Relaxed crystal structures

TlInS (P31m), relaxed in r2SCAN+rVV10:
{"group": "P31m", "cell": {"a": 6.813, "c": 6.038}, "sites": [["Tl", "3c", 0.3526, 0, 0], ["In", "3c", 0.7009, 0, 0.4167], ["S", "1a", 0, 0, 0.7296], ["S", "2b", "1/3", "2/3", 0.6115]]}

TlInSe (P31m), relaxed in r2SCAN+rVV10:
{"group": "P31m", "cell": {"a": 7.097, "c": 5.992}, "sites": [["Tl", "3c", 0.3572, 0, 0], ["In", "3c", 0.7051, 0, 0.3993], ["Se", "1a", 0, 0, 0.7311], ["Se", "2b", "1/3", "2/3", 0.6065]]}

TlAlS (P31m), relaxed in r2SCAN+rVV10:
{"group": "P31m", "cell": {"a": 6.116, "c": 6.508}, "sites": [["Tl", "3c", 0.3447, 0, 0], ["Al", "3c", 0.7056, 0, 0.3777], ["S", "1a", 0, 0, 0.6115], ["S", "2b", "1/3", "2/3", 0.517]]}

TlGaS (P31m), relaxed in r2SCAN+rVV10:
{"group": "P31m", "cell": {"a": 6.399, "c": 5.98}, "sites": [["Tl", "3c", 0.346, 0, 0], ["Ga", "3c", 0.7025, 0, 0.3903], ["S", "1a", 0, 0, 0.6665], ["S", "2b", "1/3", "2/3", 0.5479]]}
